Relaxed surfaces of BN (R3m)

Miller indices refer to the conventional cell with roughly a = 2.5 Å, c = 9.8 Å. A slab's termination, or an adsorbate's site, needn't be the most stable one. Unless it was free, the lattice is the bulk crystal's, which may come from another functional.

A (11-20) slab (15 B and 15 N atoms), relaxed in r2SCAN+rVV10:
30
Lattice="3.5861 0 0 -1.7289 3.9511 0 0 0 30.6098" pbc="T T F"
N 2.99 1.336 6.463
B -0.073 0.206 6.823
B 2.734 1.944 7.726
N -1.419 3.275 7.806
N 3.012 1.306 9.034
B -1.719 3.943 9.072
B -0.856 1.957 10.291
N 2.151 3.275 10.307
N 3.014 1.3 11.547
B 1.864 3.934 11.556
B 2.728 1.957 12.8
N 2.149 3.275 12.804
N 3.013 1.299 14.053
B 1.863 3.933 14.054
B 2.728 1.957 15.305
N 2.148 3.275 15.305
N 3.013 1.299 16.557
B 1.863 3.933 16.555
B 2.728 1.957 17.81
N 2.149 3.275 17.806
N 3.014 1.3 19.063
B 1.864 3.934 19.054
B -0.856 1.957 20.319
N 2.151 3.275 20.303
B -1.719 3.943 21.538
N 3.012 1.306 21.576
N -1.419 3.275 22.804
B 2.734 1.944 22.884
B -0.073 0.206 23.787
N 2.99 1.336 24.146

A (11-20) slab (20 B and 20 N atoms), relaxed in r2SCAN+rVV10 with the first 8 atoms held:
40
Lattice="3.5861 0 0 -1.7289 3.9511 0 0 0 36.8347" pbc="T T F"
B 0.001 0 16.55
N 3.008 1.316 16.55
B -0.863 1.976 17.795
N 2.144 3.292 17.795
B 0.001 0 19.04
N 3.008 1.316 19.04
B -0.863 1.976 20.285
N 2.144 3.292 20.285
N 2.983 1.35 6.456
B -0.08 0.22 6.816
B 2.728 1.958 7.719
N -1.426 3.289 7.799
N 3.006 1.321 9.027
B 0.003 0.007 9.065
B -0.863 1.972 10.284
N 2.145 3.29 10.3
N 3.007 1.315 11.54
B -1.729 3.95 11.549
B 2.722 1.973 12.793
N 2.143 3.291 12.797
N 3.007 1.316 14.046
B -1.728 3.95 14.048
B 2.722 1.974 15.298
N 2.143 3.292 15.298
N 3.008 1.317 21.536
B 1.857 3.949 21.537
B -0.864 1.974 22.787
N 2.143 3.292 22.789
N 3.007 1.315 24.037
B 1.858 3.949 24.042
B -0.864 1.974 25.286
N 2.143 3.291 25.295
N 3.009 1.315 26.534
B -1.727 3.948 26.551
B -0.861 1.982 27.77
N 2.141 3.296 27.807
N -0.562 1.314 29.036
B 1.863 3.934 29.116
B -0.944 2.196 30.019
N 2.119 3.326 30.379
